Relaxed structures from a DFT study of these cases:
- the reaction O-H* + Ru(EtCp)2 → O-Ru(EtCp)* + EtCpH (Ru(EtCp)2 = bis(ethylcyclopentadienyl)ruthenium) on β-Si3N4(0001) with 6.0 OH and 6.0 NH per nm²
- bis(ethylcyclopentadienyl)ruthenium adsorbed on β-Si3N4(0001) with 6.0 OH and 6.0 NH per nm²

They can include metastable forms and reference structures, such as a clean host or a free molecule. Learned potentials proposed many of the starting structures, and made any amorphous part.

A slab (C14H54N60O9RuSi45), relaxed in r2SCAN+rVV10 with the first 60 atoms held:
183
Lattice="13.1581 0 0 -6.5791 11.3953 0 0 0 30" pbc="T T F"
H 10.907 0.976 6
H 6.859 1.361 6
H 1.971 1.461 6
H 4.328 4.775 6
H 0.28 5.159 6
H 8.55 5.26 6
H -2.251 8.573 6
H 6.859 8.958 6
H 1.971 9.058 6
H 4.546 1.866 6.36
H -0.657 2.727 6.36
H 9.269 3.005 6.359
H -2.033 5.664 6.36
H 5.922 6.525 6.36
H 2.689 6.803 6.359
H 4.546 9.463 6.36
H -0.657 10.323 6.36
H -3.89 10.602 6.359
N 8.772 0 7.197
Si 10.487 0.212 7.197
Si 7.731 1.379 7.197
Si 1.52 2.207 7.197
N -0.203 2.392 7.197
N 4.609 2.426 7.197
N 8.752 2.779 7.197
N 2.193 3.798 7.197
Si 3.908 4.011 7.197
Si 1.152 5.177 7.197
Si 8.099 6.006 7.197
N -1.97 6.225 7.197
N 6.376 6.191 7.197
N 2.173 6.577 7.197
N -4.386 7.597 7.197
Si -2.672 7.809 7.197
Si 7.731 8.975 7.197
Si 1.52 9.804 7.197
N -0.203 9.989 7.197
N 4.609 10.023 7.197
N -4.406 10.375 7.197
N 4.386 0 8.649
N 10.985 1.02 8.649
N 1.97 1.372 8.649
N 6.783 1.406 8.649
Si 5.059 1.591 8.649
Si -1.152 2.42 8.649
Si 9.251 3.586 8.649
N -2.193 3.799 8.649
N 4.406 4.818 8.649
N 0.203 5.205 8.649
N 8.549 5.171 8.649
Si -1.52 5.389 8.649
Si 5.427 6.218 8.649
Si 2.672 7.384 8.649
N 4.386 7.597 8.649
N -2.173 8.617 8.649
N 1.97 8.969 8.649
N 6.782 9.003 8.649
Si 5.059 9.188 8.649
Si -1.152 10.017 8.649
Si -3.908 11.183 8.649
N 8.772 0 10.12
Si 10.493 0.198 10.098
Si 7.74 1.391 10.098
Si 1.505 2.21 10.095
N -0.221 2.397 10.099
N 4.614 2.408 10.1
N 8.766 2.791 10.099
N 2.193 3.799 10.118
Si 3.914 3.997 10.098
Si 1.161 5.19 10.098
Si 8.084 6.008 10.098
N -1.966 6.207 10.1
N 6.358 6.197 10.1
N 2.187 6.59 10.1
N -4.386 7.597 10.119
Si -2.666 7.796 10.099
Si 7.74 8.988 10.098
Si 1.504 9.806 10.098
N -0.222 9.994 10.101
N 4.614 10.005 10.1
N -4.392 10.388 10.1
N 1.945 1.376 11.542
N 6.8 1.429 11.549
N 4.417 4.794 11.548
N 0.22 5.226 11.548
N 8.52 5.173 11.549
N 1.944 8.975 11.548
N 10.996 0.993 11.55
Si 5.079 1.586 11.565
Si -1.165 2.404 11.563
Si 9.245 3.605 11.562
Si -1.5 5.385 11.563
Si 5.415 6.205 11.564
Si 2.664 7.405 11.564
N -2.163 8.59 11.551
N 6.799 9.025 11.55
Si 5.079 9.185 11.565
Si -1.164 9.999 11.568
Si -3.913 11.201 11.565
N 4.387 -0.001 11.666
N -2.192 3.798 11.661
N 4.386 7.597 11.664
Si 10.47 0.222 13.019
Si 7.732 1.36 13.015
Si 1.538 2.22 13.004
N -0.165 2.419 12.967
N 4.568 2.446 12.97
N 8.761 2.733 12.967
Si 3.891 4.021 13.014
Si 1.152 5.158 13.015
Si 8.115 6.014 13.016
N -2.01 6.241 12.969
N 6.411 6.216 12.971
N 2.175 6.534 12.97
Si -2.688 7.816 13.017
Si 7.734 8.956 13.016
Si 1.538 9.814 13.017
N -0.164 10.011 12.97
N 4.568 10.04 12.972
N -4.4 10.33 12.968
N 8.773 0.001 13.147
N 2.194 3.801 13.136
N 8.771 7.594 13.138
H 4.099 1.831 13.636
H 9.53 2.643 13.631
H -0.469 3.133 13.63
H -2.469 5.62 13.636
H 2.942 6.446 13.636
H 6.107 6.93 13.633
H 4.105 9.42 13.635
H -3.64 10.255 13.645
H -0.485 10.697 13.653
H 6.022 1.975 14.236
H 5.264 5.2 14.248
H 1.867 0.469 14.315
O 10.928 1.091 14.323
O 6.75 1.337 14.317
O 2.079 1.413 14.308
H 11.847 1.394 14.253
H 8.447 4.236 14.251
O 4.347 4.888 14.321
O 0.175 5.106 14.322
O 8.639 5.185 14.32
H -0.547 5.752 14.27
H 1.87 8.039 14.258
O -2.258 8.669 14.334
O 6.757 8.922 14.325
H -1.338 8.966 14.343
O 2.074 8.986 14.317
H 6.03 9.561 14.254
H 4.486 0.259 15.36
H -4.398 10.353 16.021
H 0.693 10.578 16.087
C -2.362 11.273 16.336
H 1.104 2.52 16.407
H 3.534 3.644 16.542
C -3.579 10.605 16.68
H 6.498 1.408 16.948
H 12.258 1.366 17.042
C 0.888 10.888 17.115
H 1.897 11.305 17.144
C 1.715 2.576 17.294
C 3.014 3.165 17.36
H -6.528 11.318 17.409
C -1.54 11.362 17.507
C 6.428 0.516 17.575
H 0.866 9.994 17.742
C 12.547 0.678 17.839
Ru 3.167 1.042 17.845
C -3.515 10.271 18.067
H 11.638 0.186 18.188
H 6.638 0.829 18.601
C 1.377 2.059 18.585
H -4.278 9.754 18.628
C -2.262 10.735 18.572
C 3.491 3.019 18.698
C 0.087 1.411 18.979
H 4.444 3.36 19.074
H -0.586 2.181 19.378
C 2.485 2.338 19.45
H -1.911 10.637 19.589
H 0.28 0.72 19.804
H 2.543 2.074 20.496
